Relaxed surfaces of MnSi2 (C2/m)

Miller indices refer to the conventional cell with roughly a = 7.7 Å, b = 3.0 Å, c = 6.2 Å, beta = 102.2°. A slab's termination, or an adsorbate's site, needn't be the most stable one. Unless it was free, the lattice is the bulk crystal's, which may come from another functional.

A (20-1) slab (8 Mn and 16 Si atoms), relaxed in r2SCAN:
24
Lattice="3.0122 0 0 1.5061 6.5829 0 0 0 27.4036" pbc="T T F"
Si 3.012 6.553 7.144
Si 1.506 3.004 7.539
Mn 3.012 1.397 8.359
Mn 1.506 5.168 8.399
Si 3.012 3.563 9.398
Si 1.506 0.054 9.552
Si 1.506 5.062 10.721
Si 3.012 1.504 10.928
Mn 3.012 3.661 11.913
Mn 3.012 6.501 11.929
Si 1.506 2.058 12.903
Si 1.506 5.125 13.131
Si 3.012 3.516 14.273
Si 1.506 0.001 14.501
Mn 1.506 2.141 15.475
Mn 1.506 4.981 15.49
Si 3.012 0.554 16.476
Si 3.012 3.579 16.682
Si 1.506 2.005 17.851
Si 1.506 5.078 18.006
Mn 3.012 0.661 19.045
Mn 3.012 3.474 19.004
Si 3.012 5.637 19.865
Si 1.506 2.088 20.26

A (001) slab (6 Mn and 12 Si atoms), relaxed in r2SCAN:
18
Lattice="3.0122 0 0 -1.5061 3.874 0 0 0 31.2081" pbc="T T F"
Si 0 1.764 7.223
Mn 1.506 3.318 8.217
Si 1.506 1.068 9.044
Si 0 2.768 10.041
Mn 0 0.549 10.852
Si 1.506 2.087 11.937
Si 0 0.477 13.205
Mn 1.506 2.007 14.298
Si 0 3.657 15.088
Si 0 1.468 16.12
Mn 1.506 3.118 16.911
Si 1.506 0.774 18.003
Si 1.506 3.039 19.271
Mn 1.506 0.703 20.356
Si 0 2.357 21.167
Si 0 0.183 22.164
Mn 1.506 1.807 22.991
Si 0 3.361 23.985

A (10-1) slab (10 Mn and 20 Si atoms), relaxed in r2SCAN:
30
Lattice="3.0122 0 0 0 8.843 0 0 0 27.1582" pbc="T T F"
Si 0 6.327 7.092
Mn 1.506 4.581 7.743
Si 0 2.692 7.995
Si 0 0.302 8.574
Mn 1.506 7.306 8.708
Si 0 5.558 9.354
Si 1.506 3.613 9.812
Mn 0 1.89 10.416
Si 1.506 0.032 10.587
Si 1.506 6.366 11.2
Mn 0 4.517 11.487
Si 1.506 2.771 12.075
Si 0 0.835 12.47
Mn 1.506 7.924 12.978
Si 0 6.066 13.24
Si 0 3.544 13.918
Mn 1.506 1.686 14.181
Si 0 8.775 14.688
Si 1.506 6.839 15.083
Mn 0 5.092 15.672
Si 1.506 3.244 15.959
Si 1.506 0.734 16.571
Mn 0 7.72 16.742
Si 1.506 5.997 17.347
Si 0 4.052 17.804
Mn 1.506 2.303 18.45
Si 0 0.465 18.584
Si 0 6.918 19.163
Mn 1.506 5.029 19.415
Si 0 3.283 20.066

A (20-3) slab (12 Mn and 24 Si atoms), relaxed in r2SCAN:
36
Lattice="3.0122 0 0 1.5061 11.9616 0 0 0 24.375" pbc="T T F"
Si 1.506 9.218 7.142
Mn 3.012 1.175 7.224
Si 1.506 5.493 7.339
Si 3.012 11.38 7.253
Si 1.506 2.955 7.356
Mn 3.012 7.336 7.447
Mn 3.012 9.768 8.998
Si 1.506 7.936 9.22
Si 1.506 11.657 9.196
Si 3.012 2.274 9.253
Si 3.012 5.958 9.282
Mn 1.506 4.147 9.458
Mn 1.506 6.441 11.097
Si 3.012 10.885 11.107
Si 1.506 2.641 11.221
Si 3.012 8.296 11.216
Mn 3.012 0.802 11.303
Si 3.012 4.614 11.282
Mn 3.012 3.085 13.072
Si 1.506 11.234 13.093
Si 1.506 1.246 13.154
Si 1.506 7.553 13.159
Si 1.506 4.963 13.268
Mn 3.012 9.408 13.278
Mn 3.012 11.701 14.917
Si 3.012 1.613 15.122
Si 1.506 9.89 15.093
Si 3.012 4.192 15.179
Si 3.012 7.912 15.155
Mn 1.506 6.08 15.377
Mn 1.506 8.512 16.928
Si 1.506 0.931 17.019
Si 3.012 10.355 17.036
Si 1.506 4.468 17.122
Mn 3.012 2.712 17.151
Si 3.013 6.631 17.234

A (111) slab (10 Mn and 20 Si atoms), relaxed in r2SCAN:
30
Lattice="4.1565 0 0 -0.1308 6.8952 0 0 0 25.4785" pbc="T T F"
Si 3.758 3.789 7.163
Mn 1.57 2.369 7.422
Si 3.654 1.303 7.721
Si 1.56 0.035 7.924
Mn 3.545 5.822 8.287
Si 1.608 4.494 8.399
Si 2.48 2.426 9.6
Mn 0.517 1.054 9.852
Si 2.462 6.873 10.177
Si 0.346 5.575 10.367
Mn 2.415 4.506 10.705
Si 0.444 3.143 10.931
Si 1.4 1.084 12.08
Mn 3.454 6.61 12.306
Si 1.369 5.533 12.636
Si 3.408 4.247 12.842
Mn 1.323 3.171 13.173
Si 3.508 1.802 13.398
Si 0.177 6.638 14.547
Mn 2.362 5.275 14.773
Si 0.274 4.205 15.111
Si 2.315 2.907 15.302
Mn 0.234 1.831 15.627
Si 2.428 0.459 15.878
Si 3.169 5.287 17.08
Mn 1.232 3.959 17.192
Si 3.348 2.85 17.555
Si 1.254 1.582 17.757
Mn 3.337 0.517 18.057
Si 1.019 5.991 18.316
